Relaxed point defects in Cu2HgSnSeS3 (Cm)

Each is one defect in a periodic cell, named by the atoms that it adds and removes. Nearby atoms may have rearranged, and its site needn't be the most stable one. Unless it was free, the lattice is the bulk crystal's, which may come from another functional.

Cu in place of one S atom (Cu13Hg6S17Se6Sn6, charge -1), relaxed in r2SCAN:
48
Lattice="3.9602 -7.9959 -5.54 4.0336 -7.9959 5.5364 -7.9938 -7.9959 0.0035" pbc="T T T"
S 1.869 -9.859 -4.384
S -2.047 -14.05 -4.292
Sn -2.133 -12.06 -2.949
Hg 2.037 -12.004 -2.911
Sn 1.989 -7.938 -2.882
Sn 1.835 -15.964 -2.834
Hg -1.331 -16.394 -2.359
Se 4.052 -16.08 -1.485
Se -3.966 -15.978 -1.358
Se -0.045 -19.997 -1.306
S -3.983 -11.957 -1.335
S 4.063 -12 -1.331
Se -0.142 -11.881 -1.334
Se -4.031 -7.949 -1.259
S 0.065 -7.893 -1.319
Se -0.076 -3.807 -1.109
Cu 0.459 -15.8 -0.712
Cu 3.98 -14.01 -0.223
Cu 3.939 -18.037 -0.051
Cu -4.141 -13.899 -0.121
Cu 3.906 -10.072 -0.072
Cu -4 -10.081 0.014
Cu -0.002 -9.788 -0.041
Cu -0.029 -5.993 -0.032
Cu -4.031 -5.843 0.035
Cu 0.039 -22.061 0.075
Cu -0.019 -1.746 0.138
Cu -0.151 -18.138 0.199
Cu -0.307 -13.637 0.296
S 1.746 -14.482 0.489
S 1.915 -18.085 1.104
S -2.134 -17.886 1.141
S 5.907 -14.045 1.076
S 1.949 -10.186 1.075
S -2.003 -9.855 1.1
S -2.021 -6.075 1.105
S 1.947 -5.973 1.13
S -2.252 -14.014 1.195
S -5.993 -10.046 1.198
Hg 2.12 -15.846 2.614
Sn 2.069 -12.303 2.595
Hg 2.242 -8.197 2.558
Sn 1.984 -4.045 2.618
Sn -2.001 -15.965 2.698
Hg 5.911 -12.059 2.736
Hg -1.75 -11.867 2.705
S -3.877 -15.93 4.266
S 0.151 -11.962 4.291

Cu in place of one S atom (Cu13Hg6S17Se6Sn6, charge -3), loosely relaxed in r2SCAN:
48
Lattice="3.9602 -7.9959 -5.54 4.0336 -7.9959 5.5364 -7.9938 -7.9959 0.0035" pbc="T T T"
Cu -2.043 -13.316 -5.179
S 1.948 -9.889 -4.317
Hg -2.597 -15.366 -3.881
Sn -2.058 -12.079 -2.935
Sn 1.963 -7.974 -2.772
Sn 1.875 -16.049 -2.731
Hg 1.999 -11.966 -2.719
Hg 1.949 -3.957 -2.631
S -0.133 -16.049 -1.441
Se -3.891 -15.92 -1.403
S 4.17 -12.015 -1.314
S 0.054 -7.913 -1.261
Se -0.304 -3.997 -1.338
Se 0.096 -20.056 -1.174
Se 3.979 -16.098 -1.247
S -3.934 -11.953 -1.226
Se -0.099 -11.952 -1.166
Se -4.082 -8.075 -1.153
Cu 4.232 -10.043 -0.155
Cu -0.249 -22.241 -0.148
Cu 0.018 -14.205 -0.094
Cu 4.066 -13.921 -0.078
Cu -3.56 -6.06 -0.103
Cu 0.062 -17.827 0.026
Cu -3.93 -13.892 -0.023
Cu 0.019 -9.824 -0.005
Cu 0.086 -6.013 0.016
Cu 0.017 -1.996 0.035
Cu -4.002 -10.184 0.174
Cu 3.9 -18.039 0.304
S 2.174 -9.989 0.822
S 2.042 -13.884 0.977
S -1.957 -14.094 1.144
S 2.067 -5.91 1.141
S -1.937 -17.919 1.19
S 5.934 -14.059 1.212
S -1.966 -9.901 1.177
S -6.014 -10.06 1.267
S -1.846 -6.113 1.294
S 1.896 -17.823 1.391
Sn 1.584 -11.845 2.462
Hg 1.979 -8.131 2.469
Sn -2.019 -15.994 2.703
Hg 2.02 -15.669 2.71
Sn -5.864 -12.001 2.703
Hg -1.547 -12.006 2.654
S 3.992 -8.136 4.141
S -0.409 -12.11 4.956

Cu in place of one S atom (Cu13Hg6S17Se6Sn6, charge -2, atomic moments summing to 0.8 μB), loosely relaxed in r2SCAN:
48
Lattice="3.9602 -7.9959 -5.54 4.0336 -7.9959 5.5364 -7.9938 -7.9959 0.0035" pbc="T T T"
S 1.872 -9.854 -4.377
S -2.042 -14.065 -4.268
Sn -2.132 -12.054 -2.98
Sn 1.847 -15.913 -2.852
Hg 2.044 -12.035 -2.925
Sn 1.967 -7.938 -2.873
Hg -1.308 -16.641 -2.13
Se 4.08 -16.057 -1.47
Se -4.006 -15.955 -1.372
Se -0.139 -11.878 -1.359
Se -0.05 -20.037 -1.306
S 4.067 -11.996 -1.327
S -3.963 -11.949 -1.343
Se -4.046 -7.952 -1.262
S 0.027 -7.892 -1.346
Se -0.049 -3.775 -1.078
Cu 0.509 -15.805 -0.689
Cu 3.974 -13.995 -0.208
Cu 3.943 -18.035 -0.055
Cu -4.115 -13.88 -0.127
Cu 3.914 -10.058 -0.087
Cu -0.009 -9.781 -0.055
Cu -0.005 -5.995 -0.061
Cu -4.016 -10.087 0.008
Cu -4.063 -5.844 0.027
Cu 0.05 -22.072 0.097
Cu -0.209 -18.091 0.098
Cu 0.005 -1.723 0.177
Cu -0.33 -13.634 0.262
S 1.737 -14.448 0.51
S -2.006 -6.036 1.035
S 1.869 -18.092 1.053
S 5.911 -14.043 1.088
S 1.945 -10.16 1.054
S -2.004 -9.849 1.074
S 1.959 -5.975 1.11
S -2.162 -17.922 1.191
S -2.253 -14.004 1.218
S -5.977 -10.04 1.241
Hg 2.081 -15.886 2.582
Sn 2.114 -12.278 2.589
Hg 2.244 -8.194 2.563
Sn 1.986 -4.068 2.612
Sn -2.01 -15.971 2.689
Hg -1.741 -11.807 2.697
Hg 5.914 -12.08 2.764
S -3.867 -15.93 4.276
S 0.154 -11.959 4.284

Cu in place of one Se atom (Cu13Hg6S18Se5Sn6, charge -1), relaxed in r2SCAN:
48
Lattice="3.9602 -7.9959 -5.54 4.0336 -7.9959 5.5364 -7.9938 -7.9959 0.0035" pbc="T T T"
S 1.846 -9.978 -4.558
S -2.092 -13.906 -4.38
Hg 1.985 -11.941 -2.961
Sn -2.049 -11.935 -2.94
Sn 2.243 -8.14 -2.878
Hg 2.022 -4.467 -2.753
Hg -2.948 -15.378 -2.255
S -0.041 -15.977 -1.502
S 4.067 -11.951 -1.401
Se -0.123 -19.954 -1.269
Se 3.922 -15.986 -1.329
S -3.923 -11.969 -1.3
Se -0.095 -12.007 -1.281
S 0.154 -8.003 -1.347
Se -0.069 -3.959 -1.256
Se -3.923 -8.004 -1.219
Cu 3.886 -18.114 -0.099
Cu -0.1 -17.751 -0.101
Cu -0.017 -14.214 -0.065
Cu 3.921 -13.848 -0.103
Cu 0.037 -9.879 -0.068
Cu -0.028 -22.051 -0.004
Cu -2.438 -16.119 0.03
Cu -3.805 -13.885 -0.023
Cu 0.063 -6.142 -0.043
Cu -4.023 -5.927 0.046
Cu -4.079 -10.105 0.058
Cu 0.013 -1.88 0.07
Cu 4.086 -10.349 0.193
S 1.907 -18.029 1.048
S 5.889 -14.164 1.002
S 2.097 -5.94 1.019
S 1.95 -13.911 1.068
S 2.021 -10.077 1.083
S -1.996 -9.92 1.079
S -1.959 -6.076 1.096
S -6.031 -9.939 1.23
S -1.972 -17.925 1.276
S -1.923 -14.109 1.274
Sn -5.986 -11.944 2.547
Hg 2.252 -15.984 2.625
Sn 1.991 -12.019 2.631
Sn -2.056 -7.99 2.624
Hg 2.088 -7.97 2.639
Hg -1.946 -11.832 2.749
Sn -1.956 -16.002 2.88
S 0.11 -12.054 4.217
S -3.921 -15.978 4.297

Cu in place of one Se atom (Cu13Hg6S18Se5Sn6, charge -3), loosely relaxed in r2SCAN:
48
Lattice="3.9602 -7.9959 -5.54 4.0336 -7.9959 5.5364 -7.9938 -7.9959 0.0035" pbc="T T T"
S 1.914 -9.92 -4.517
S -2.045 -14.01 -4.269
Sn -2.027 -12.015 -2.933
Hg 2.17 -11.862 -2.859
Sn 2.055 -8.091 -2.771
Hg 2.029 -4.221 -2.815
Hg -2.635 -16.209 -1.791
S -0.171 -8.061 -1.514
S 0.086 -15.96 -1.369
Se -0.243 -20 -1.333
Se 3.915 -15.986 -1.279
Se -0.056 -11.964 -1.315
S 4.126 -11.973 -1.289
S -3.882 -11.939 -1.28
Se -4.062 -7.949 -1.272
Se -0.042 -3.929 -1.196
Cu 3.232 -8.153 -0.474
Cu -0.036 -17.897 -0.155
Cu 0.006 -6.198 -0.209
Cu 3.998 -18.168 -0.112
Cu 0.056 -14.082 -0.075
Cu 0.043 -9.848 -0.081
Cu 4.022 -13.856 -0.018
Cu -3.72 -13.831 -0.045
Cu 0.054 -22.038 0.051
Cu 4.223 -10.298 0.139
Cu -4.06 -10.047 0.084
Cu -4.043 -5.88 0.083
Cu 0.103 -1.797 0.127
S 2.184 -6.514 0.535
S 1.975 -18.145 1.005
S 2.106 -9.879 0.982
S 5.978 -14.136 1.098
S 2.011 -13.852 1.085
S -1.965 -9.917 1.132
S -1.945 -6.035 1.108
S -1.871 -14.034 1.188
S -1.871 -17.962 1.256
S -5.959 -9.64 1.32
Sn 1.868 -4.002 2.223
Hg 1.921 -16.039 2.456
Sn 2.069 -11.88 2.568
Sn -2.033 -7.964 2.61
Sn -2.032 -15.969 2.688
Hg 2.046 -7.722 2.722
Hg -2.024 -11.918 2.847
S -3.909 -15.937 4.246
S 0.165 -12.06 4.169

Cu in place of one Sn atom (Cu13Hg6S18Se6Sn5, charge -3), relaxed in r2SCAN:
48
Lattice="3.9602 -7.9959 -5.54 4.0336 -7.9959 5.5364 -7.9938 -7.9959 0.0035" pbc="T T T"
S -2.065 -13.931 -4.392
S 1.936 -9.938 -4.397
Hg 2.009 -12.22 -2.99
Sn 1.951 -8.021 -2.893
Sn -2.03 -12.016 -2.849
Hg -1.744 -16.009 -2.729
Se -0.058 -19.986 -1.255
S 0.227 -15.98 -1.308
Se 3.713 -16.004 -1.325
S -3.921 -11.97 -1.27
S 4.042 -11.997 -1.312
S 0.084 -7.983 -1.302
Se 3.938 -7.976 -1.278
Se -0.062 -3.995 -1.261
Se -0.05 -11.953 -1.242
Se -4.073 -7.993 -1.245
Cu 3.991 -18.051 -0.072
Cu 3.948 -13.955 -0.086
Cu -0.009 -22.117 -0.006
Cu 0.023 -17.834 -0.03
Cu -0.013 -14.128 -0.039
Cu -3.995 -13.88 0.024
Cu 3.979 -10.112 -0.012
Cu -0.002 -1.886 0.01
Cu -3.957 -10.094 0.087
Cu -0.039 -9.844 0.066
Cu -0.028 -6.135 0.06
Cu -3.964 -5.902 0.066
S 1.991 -18.107 1.13
S -2.021 -17.927 1.129
S 5.945 -14.102 1.1
S 1.96 -13.9 1.13
S 1.987 -10.068 1.136
S -2.012 -14.054 1.172
S -6.013 -10.075 1.156
S -2.013 -9.759 1.191
S -2.01 -6.228 1.159
S 1.985 -5.92 1.15
Sn -2.005 -15.994 2.648
Hg -1.899 -11.775 2.562
Cu -2.093 -7.978 2.625
Hg -1.896 -20.039 2.664
Hg 2.077 -16.006 2.662
Sn 1.962 -11.985 2.673
Sn 1.983 -4.007 2.678
Hg 1.885 -8.016 2.856
S -3.884 -16.003 4.219
S 0.086 -12.014 4.253

Cu in place of one Sn atom (Cu13Hg6S18Se6Sn5, charge -2, atomic moments summing to 0.9 μB), relaxed in r2SCAN:
48
Lattice="3.9602 -7.9959 -5.54 4.0336 -7.9959 5.5364 -7.9938 -7.9959 0.0035" pbc="T T T"
S -2.065 -13.932 -4.391
S 1.944 -9.945 -4.385
Hg 2.01 -12.208 -2.978
Sn -2.034 -12.015 -2.852
Sn 1.955 -8.022 -2.884
Hg -1.757 -16.003 -2.745
Se -0.054 -19.977 -1.263
S 0.228 -15.957 -1.322
Se 3.724 -16.003 -1.315
S -3.928 -11.981 -1.274
S 4.044 -12.005 -1.311
S 0.081 -7.987 -1.292
Se 3.949 -7.986 -1.28
Se -0.051 -11.96 -1.247
Se -4.073 -7.985 -1.248
Se -0.062 -4 -1.244
Cu 4.004 -18.042 -0.062
Cu 3.949 -13.952 -0.07
Cu -0.003 -22.108 -0.018
Cu 0.019 -17.824 -0.039
Cu -0.028 -14.127 -0.037
Cu -4.013 -13.894 0.022
Cu 3.983 -10.112 -0.012
Cu 0.001 -1.884 0.012
Cu -3.955 -10.091 0.063
Cu -0.031 -9.856 0.059
Cu -0.048 -6.119 0.058
Cu -3.968 -5.879 0.052
S 1.995 -18.098 1.132
S -2.011 -17.913 1.121
S 5.956 -14.108 1.1
S 1.958 -13.906 1.136
S 1.995 -10.078 1.143
S -2.019 -14.05 1.167
S -6.003 -10.076 1.156
S -2.008 -9.766 1.176
S -2.038 -6.24 1.168
S 1.975 -5.931 1.164
Hg -1.894 -11.786 2.567
Cu -2.079 -8.002 2.631
Hg -1.901 -20.038 2.655
Sn -2.002 -15.985 2.657
Hg 2.074 -16.005 2.672
Sn 1.964 -11.996 2.675
Sn 1.979 -4.003 2.677
Hg 1.887 -8.032 2.847
S -3.893 -16.004 4.216
S 0.086 -11.996 4.254

Hg in place of one S atom (Cu12Hg7S17Se6Sn6, charge +2), loosely relaxed in r2SCAN:
48
Lattice="3.9602 -7.9959 -5.54 4.0336 -7.9959 5.5364 -7.9938 -7.9959 0.0035" pbc="T T T"
S -1.975 -13.863 -4.46
S 1.921 -9.903 -4.44
Hg -2.312 -16.007 -3.199
Hg 2.109 -11.991 -2.955
Sn 1.934 -8.002 -2.902
Sn -2.035 -12.022 -2.829
Se -0.015 -19.983 -1.294
Se 3.858 -15.967 -1.304
S -3.935 -12.024 -1.298
Se -0.01 -12.001 -1.275
S 4.063 -11.988 -1.307
S 0.095 -7.982 -1.289
Se 3.931 -7.991 -1.252
Se -4.042 -7.984 -1.227
Se -0.041 -3.967 -1.243
Hg -0.244 -16.006 -1.004
Cu 3.962 -18.043 -0.065
Cu 4 -13.895 -0.059
Cu 0.042 -22.082 -0.002
Cu -4.067 -13.899 0
Cu -3.925 -10.136 -0.039
Cu 3.938 -10.114 -0.031
Cu 0.05 -9.902 -0.047
Cu 0.033 -6.071 -0.046
Cu -3.91 -5.843 -0.05
Cu 0 -1.882 0.01
Cu -0.079 -18.282 0.382
Cu -0.068 -13.709 0.395
S 5.991 -14.098 1.08
S -5.948 -10.142 1.073
S 1.989 -10.058 1.141
S -1.955 -9.915 1.061
S -1.957 -6.062 1.066
S 2.002 -18.09 1.164
S -2.109 -17.933 1.163
S -2.097 -14.111 1.156
S 2.029 -13.897 1.166
S 1.972 -5.935 1.159
Hg -1.854 -11.94 2.628
Sn -2.074 -7.987 2.59
Hg -1.916 -20.089 2.67
Sn -2 -16.02 2.729
Hg 2.092 -16.003 2.705
Sn 2.021 -11.966 2.685
Hg 2.073 -8.009 2.71
Sn 1.991 -4.008 2.68
S 0.121 -11.953 4.227
S -3.897 -15.984 4.265

Hg in place of one S atom (Cu12Hg7S17Se6Sn6, charge -2), loosely relaxed in r2SCAN:
48
Lattice="3.9602 -7.9959 -5.54 4.0336 -7.9959 5.5364 -7.9938 -7.9959 0.0035" pbc="T T T"
S -2.085 -13.94 -4.475
S 1.873 -9.914 -4.382
Hg 2.118 -12.122 -2.985
Sn 1.567 -15.966 -2.93
Sn -2.027 -12.138 -2.884
Sn 1.944 -8.007 -2.86
Hg -1.486 -16.132 -2.754
Hg 2.032 -4.166 -2.821
S 0.011 -7.975 -1.367
Se 3.981 -7.99 -1.381
Se -0.091 -19.998 -1.288
Se 3.819 -15.974 -1.316
S -3.919 -12.06 -1.315
Se -0.018 -12.016 -1.308
S 4.055 -11.988 -1.311
Se -4.1 -7.99 -1.256
Se -0.063 -3.933 -1.226
Hg 0.03 -15.941 -0.356
Cu -4.087 -13.983 -0.056
Cu 3.911 -13.912 -0.062
Cu -4.006 -10.159 -0.08
Cu 3.925 -10.052 -0.111
Cu 0.048 -9.856 -0.077
Cu 0.013 -6.124 -0.06
Cu -4.037 -5.845 -0.055
Cu -0.045 -22.114 0.008
Cu 3.954 -18.022 -0.036
Cu -0.065 -1.859 0.065
Cu -0.174 -18.402 0.475
Cu -0.23 -13.526 0.519
S -1.986 -9.91 0.947
S -6.026 -10.17 1.029
S -2.008 -6.045 0.959
S 5.904 -14.114 1.09
S 1.976 -10.007 1.1
S 1.944 -5.951 1.122
S 1.961 -18.178 1.184
S 1.935 -13.799 1.179
S -2.221 -17.987 1.26
S -2.251 -13.969 1.317
Hg 2.013 -15.992 2.606
Sn 1.967 -4.002 2.61
Sn -2.075 -15.988 2.705
Sn 2.018 -11.879 2.688
Hg -1.877 -11.686 2.692
Hg 1.961 -7.983 2.769
S 0.1 -11.936 4.245
S -3.938 -16.002 4.268

Hg in place of one S atom (Cu12Hg7S17Se6Sn6, charge -4), loosely relaxed in r2SCAN:
48
Lattice="3.9602 -7.9959 -5.54 4.0336 -7.9959 5.5364 -7.9938 -7.9959 0.0035" pbc="T T T"
Hg -2.073 -14.319 -4.774
S 1.901 -9.926 -4.406
Sn 1.344 -15.795 -2.98
Sn -1.797 -12.099 -2.955
Hg -1.773 -16.203 -2.858
Hg -5.736 -12.1 -2.787
Hg 2.088 -12.108 -2.813
Sn 1.95 -8.071 -2.843
Se 3.604 -15.941 -1.371
Se -0.004 -3.943 -1.379
S 4.125 -11.956 -1.312
S -3.756 -11.946 -1.301
Se 3.967 -7.962 -1.293
S 0.119 -8.011 -1.209
Se -4.116 -7.928 -1.233
Se 0.065 -12.022 -1.098
S -0.216 -16.268 -0.826
Se 0.509 -20.296 -0.514
Cu -3.515 -5.772 -0.443
Cu -0.582 -22.368 -0.296
Cu 3.876 -13.884 -0.125
Cu 0.186 -6.022 -0.114
Cu 3.965 -17.984 -0.041
Cu -0.084 -14.192 0.025
Cu -3.953 -13.843 -0.035
Cu 4.035 -10.077 -0.028
Cu -0.115 -1.891 -0.033
Cu -4 -10.103 0.056
Cu -0.025 -9.9 0.076
Cu 0.124 -18.094 0.432
S -6.115 -10.166 0.946
S -1.782 -5.834 0.913
S 1.914 -13.845 1.143
S 2.036 -9.977 1.124
S 2.064 -5.819 1.08
S 5.771 -14.135 1.183
S -2.068 -14.004 1.242
S -2.012 -9.967 1.151
S -2.075 -17.992 1.27
S 2.169 -17.863 1.38
Hg 1.602 -7.795 2.533
Sn 2.021 -11.887 2.605
Sn -2.119 -15.987 2.662
Hg 2.123 -15.781 2.776
Sn -5.664 -11.859 2.771
Hg -2.253 -11.842 2.764
S 3.836 -8.144 4.03
S 0.108 -11.811 4.115

Hg in place of one S atom (Cu12Hg7S17Se6Sn6, charge +1, atomic moments summing to 0.8 μB), loosely relaxed in r2SCAN:
48
Lattice="3.9602 -7.9959 -5.54 4.0336 -7.9959 5.5364 -7.9938 -7.9959 0.0035" pbc="T T T"
S -1.971 -13.866 -4.464
S 1.935 -9.914 -4.434
Hg -2.293 -16.001 -3.17
Hg 2.126 -12.058 -2.984
Sn 1.94 -8.01 -2.913
Hg -5.941 -12.131 -2.846
Sn -2.012 -12.02 -2.832
Se -0.02 -19.967 -1.278
Se 3.821 -15.971 -1.319
S -3.915 -12.029 -1.302
Se 0.016 -12.019 -1.295
S 4.07 -11.986 -1.305
S 0.095 -7.996 -1.323
Se -4.04 -7.988 -1.237
Se 3.914 -7.989 -1.249
Se -0.036 -3.971 -1.243
Hg -0.348 -15.994 -0.909
Cu 3.982 -18.038 -0.071
Cu 3.992 -13.907 -0.073
Cu 0.089 -9.906 -0.07
Cu 0.069 -6.103 -0.064
Cu -3.905 -5.857 -0.052
Cu 0.048 -22.077 -0.009
Cu -4.049 -13.895 0
Cu -3.923 -10.134 -0.043
Cu 3.961 -10.116 -0.032
Cu 0.011 -1.878 0.009
Cu -0.089 -18.285 0.411
Cu -0.09 -13.692 0.41
S -1.918 -9.929 1
S -1.922 -6.064 1.015
S 5.991 -14.104 1.071
S -5.939 -10.136 1.076
S 2.006 -10.052 1.137
S 2.01 -18.099 1.154
S -2.125 -17.958 1.223
S -2.12 -14.052 1.227
S 2.02 -13.878 1.159
S 1.985 -5.93 1.158
Hg -1.851 -11.842 2.643
Sn -2.186 -7.996 2.574
Sn -2.018 -16.005 2.726
Hg 2.086 -15.995 2.675
Sn 2.026 -11.95 2.685
Hg 2.015 -8.005 2.737
Sn 2 -4.012 2.682
S 0.129 -11.956 4.234
S -3.907 -15.98 4.264

Hg in place of one S atom (Cu12Hg7S17Se6Sn6, charge -1, atomic moments summing to 0.7 μB), relaxed in r2SCAN:
48
Lattice="3.9602 -7.9959 -5.54 4.0336 -7.9959 5.5364 -7.9938 -7.9959 0.0035" pbc="T T T"
S -2.088 -13.925 -4.47
S 1.853 -9.909 -4.413
Hg 2.105 -12.084 -2.984
Sn 2.006 -8.007 -2.885
Hg -1.457 -16.076 -2.819
Sn -2.035 -12.135 -2.849
Hg 2.039 -4.171 -2.846
Se -3.925 -15.993 -1.387
S 0.089 -7.971 -1.35
Se -0.076 -20.003 -1.294
Se 3.661 -15.967 -1.34
S -3.937 -12.06 -1.301
Se -0.014 -12.017 -1.292
S 4.051 -11.991 -1.318
Se -4.104 -7.985 -1.263
Se -0.045 -3.938 -1.219
Hg 0.098 -15.952 -0.328
Cu 3.914 -18.014 -0.05
Cu -4.093 -13.986 -0.054
Cu 3.885 -13.909 -0.063
Cu -4.017 -10.148 -0.063
Cu 3.924 -10.055 -0.107
Cu 0.057 -9.866 -0.077
Cu 0.016 -6.103 -0.057
Cu -0.045 -22.122 -0.002
Cu -4.036 -5.844 -0.045
Cu -0.065 -1.857 0.061
Cu -0.162 -18.416 0.474
Cu -0.206 -13.53 0.53
S -1.981 -9.921 0.947
S -2.005 -6.046 0.969
S 5.894 -14.121 1.063
S -6.03 -10.149 1.062
S 1.985 -9.995 1.112
S 1.949 -5.966 1.137
S 1.96 -18.178 1.22
S -2.207 -17.982 1.243
S 1.949 -13.788 1.229
S -2.233 -14.005 1.293
Sn -2.459 -7.986 2.51
Sn 1.97 -4.011 2.619
Sn -2.098 -16.003 2.717
Hg 2.06 -15.996 2.654
Sn 2.027 -11.858 2.709
Hg -1.868 -11.742 2.674
Hg 1.869 -7.985 2.791
S 0.104 -11.93 4.243
S 4.005 -8.01 4.249

Hg in place of one S atom (Cu12Hg7S17Se6Sn6, charge -3, atomic moments summing to 0.7 μB), loosely relaxed in r2SCAN:
48
Lattice="3.9602 -7.9959 -5.54 4.0336 -7.9959 5.5364 -7.9938 -7.9959 0.0035" pbc="T T T"
Hg -2.073 -14.222 -4.802
S 1.886 -9.934 -4.377
Hg -1.83 -16.159 -2.964
Sn -1.824 -12.049 -2.962
Sn 1.601 -15.902 -2.872
Hg -5.773 -12.05 -2.77
Sn 1.937 -8.06 -2.816
Hg 2.064 -12.039 -2.745
Se -0.047 -3.981 -1.351
Se -4.015 -15.96 -1.292
Se 3.76 -15.948 -1.323
S 4.132 -11.957 -1.318
S -3.776 -11.948 -1.303
Se -4.108 -7.954 -1.234
S 0.094 -8.011 -1.191
Se 0.012 -12.003 -1.082
S -0.147 -16.229 -0.999
Se 0.476 -20.289 -0.556
Cu -3.513 -5.804 -0.44
Cu -0.593 -22.374 -0.292
Cu 3.908 -13.847 -0.09
Cu 3.959 -18.021 -0.009
Cu -0.089 -14.2 -0.002
Cu -3.975 -13.845 -0.039
Cu -4.017 -10.115 0.042
Cu 4.036 -10.076 -0.049
Cu 0.074 -6.027 -0.044
Cu -0.146 -1.924 -0.015
Cu -0.042 -9.901 0.095
Cu 0.094 -18.034 0.361
S -6.129 -10.172 0.928
S -1.887 -5.915 1.041
S 1.911 -13.849 1.122
S 2.036 -9.988 1.114
S 2.025 -5.798 1.059
S -2.048 -17.955 1.221
S 5.788 -14.119 1.213
S -2.065 -14.04 1.198
S -2.042 -9.97 1.172
S 2.13 -17.829 1.341
Hg 1.737 -7.795 2.497
Sn 2.011 -11.898 2.593
Sn -2.106 -15.987 2.674
Hg 2.131 -15.772 2.771
Hg -2.196 -11.929 2.756
Sn -5.669 -11.847 2.758
S 0.12 -11.84 4.137
S 3.865 -8.163 4.059

Hg in place of one Se atom (Cu12Hg7S18Se5Sn6, charge +2), relaxed in r2SCAN:
48
Lattice="3.9602 -7.9959 -5.54 4.0336 -7.9959 5.5364 -7.9938 -7.9959 0.0035" pbc="T T T"
S -2.083 -13.901 -4.401
S 1.918 -9.895 -4.424
Hg -1.648 -15.974 -3.048
Hg 2.006 -11.957 -2.915
Sn 1.973 -7.986 -2.884
Sn -2.016 -11.976 -2.841
Hg -1.865 -8.016 -2.838
S 0.123 -15.977 -1.274
S -3.962 -11.999 -1.329
S 4.058 -11.986 -1.322
Se -0.045 -19.951 -1.217
Se 3.97 -15.979 -1.245
Se -0.039 -11.994 -1.229
Se -4.013 -8.005 -1.22
S 0.128 -8.006 -1.234
Se -0.048 -3.981 -1.215
Hg -3.817 -16.01 -1.026
Cu 3.966 -18.107 -0.058
Cu -0.045 -22.068 0.013
Cu 0.031 -17.853 0.012
Cu 0.05 -14.095 -0.001
Cu 3.952 -13.862 -0.039
Cu -4.021 -10.131 0.007
Cu -0.03 -9.902 0
Cu -0.03 -6.117 -0.018
Cu -4.006 -5.916 0.037
Cu -0.043 -1.877 0.023
Cu -3.929 -13.611 0.244
Cu 4.03 -10.394 0.253
S -1.985 -17.869 1.139
S 5.947 -14.072 1.098
S -6.036 -10.078 1.14
S -2.017 -9.915 1.138
S -2 -6.081 1.148
S 1.996 -5.921 1.133
S 1.995 -18.076 1.151
S -1.951 -14.097 1.153
S 1.994 -13.918 1.175
S 1.982 -10.096 1.155
Hg 6.015 -12.045 2.638
Sn -1.985 -15.99 2.743
Sn -5.968 -11.996 2.697
Hg -1.922 -11.976 2.696
Sn 1.998 -12.021 2.717
Sn -1.941 -7.998 2.671
Hg 2.137 -8.01 2.686
S -3.874 -15.971 4.287
S 0.103 -12.028 4.271

Hg in place of one Se atom (Cu12Hg7S18Se5Sn6, charge -2), loosely relaxed in r2SCAN:
48
Lattice="3.9602 -7.9959 -5.54 4.0336 -7.9959 5.5364 -7.9938 -7.9959 0.0035" pbc="T T T"
S 1.937 -9.893 -4.509
S -2.062 -13.879 -4.443
Hg 1.988 -11.897 -2.981
Sn -2.003 -12.007 -2.939
Hg 2.044 -4.246 -2.881
Hg -1.799 -8.05 -2.828
Sn 2.305 -8.002 -2.81
Hg -2.498 -16.059 -2.61
S 0.067 -15.99 -1.409
Se -0.079 -19.947 -1.273
Se 3.98 -15.982 -1.293
S -3.889 -11.953 -1.349
Se -0.058 -11.972 -1.268
S 4.019 -11.948 -1.335
Se -4.014 -7.968 -1.289
S 0.115 -8.002 -1.299
Se -0.045 -4.01 -1.258
Hg 3.86 -7.995 -0.291
Cu 0.007 -22.068 -0.057
Cu 0.031 -17.816 -0.071
Cu 0.036 -14.14 -0.104
Cu 0.003 -1.895 -0.052
Cu 3.972 -18.105 -0.041
Cu 3.942 -13.851 -0.048
Cu -3.953 -10.071 -0.018
Cu 0.093 -9.86 -0.001
Cu 0.065 -6.141 -0.012
Cu -4.012 -5.932 0.052
Cu -3.896 -13.454 0.313
Cu 4.116 -10.523 0.371
S 5.955 -14.106 0.997
S -5.969 -10.098 0.998
S 1.987 -18.053 1.099
S 1.97 -13.977 1.11
S -1.958 -9.885 1.117
S -1.97 -6.065 1.125
S -1.875 -17.979 1.229
S -1.886 -14.007 1.183
S 2.008 -10.2 1.219
S 2.009 -5.835 1.191
Hg 2.125 -7.998 2.644
Sn -1.971 -15.984 2.664
Sn 1.973 -12.132 2.714
Sn -6.027 -11.859 2.651
Hg -1.893 -11.877 2.715
Sn -2.001 -7.97 2.67
S -3.853 -15.975 4.228
S 0.112 -12.039 4.285

Hg in place of one Se atom (Cu12Hg7S18Se5Sn6, charge -4), loosely relaxed in r2SCAN:
48
Lattice="3.9602 -7.9959 -5.54 4.0336 -7.9959 5.5364 -7.9938 -7.9959 0.0035" pbc="T T T"
S -2.158 -14 -4.282
S 1.986 -9.781 -4.324
Hg 1.963 -11.923 -3.032
Sn -2.063 -12.002 -2.902
Hg -2.304 -16.197 -2.662
Sn 2.112 -7.891 -2.589
S 4.071 -12.155 -1.465
Se 0.016 -20.029 -1.353
S -3.989 -11.946 -1.389
Se -4.432 -8.008 -1.351
S -0.147 -7.931 -1.443
Se 3.993 -16.105 -1.32
S 0.132 -16.014 -1.349
Se -0.049 -11.938 -1.306
Se -0.293 -3.984 -1.285
Hg -3.718 -15.953 -0.387
Cu 0.114 -17.922 -0.111
Cu 0.107 -14.096 -0.107
Cu 4.02 -13.987 -0.08
Cu -3.984 -10.08 -0.066
Cu 0.081 -9.776 -0.141
Cu -0.025 -6.117 -0.095
Cu -0.04 -22.057 0.026
Cu -0.029 -1.942 -0.028
Cu 4.283 -10.6 0.105
Cu -4.11 -6.069 0.091
Cu 4.012 -18.053 0.22
Cu -3.904 -13.405 0.314
S 2.25 -9.778 0.663
S -1.771 -18.238 1.133
S 5.944 -14.136 1.097
S 2.059 -13.988 1.055
S -1.794 -13.692 1.114
S -5.997 -10.137 1.057
S -1.977 -9.862 1.067
S -2.033 -6.119 1.133
S 1.985 -5.922 1.071
S 1.962 -18.021 1.216
Sn -2.395 -15.965 2.294
Sn 1.616 -11.839 2.484
Sn -5.937 -12.017 2.603
Hg 2.167 -8.184 2.641
Hg 5.799 -12.2 2.726
Sn -1.978 -8.011 2.66
Hg 1.736 -15.84 2.759
Hg -1.587 -11.833 2.8
S -3.961 -15.984 4.356
S 0.038 -12.046 4.676
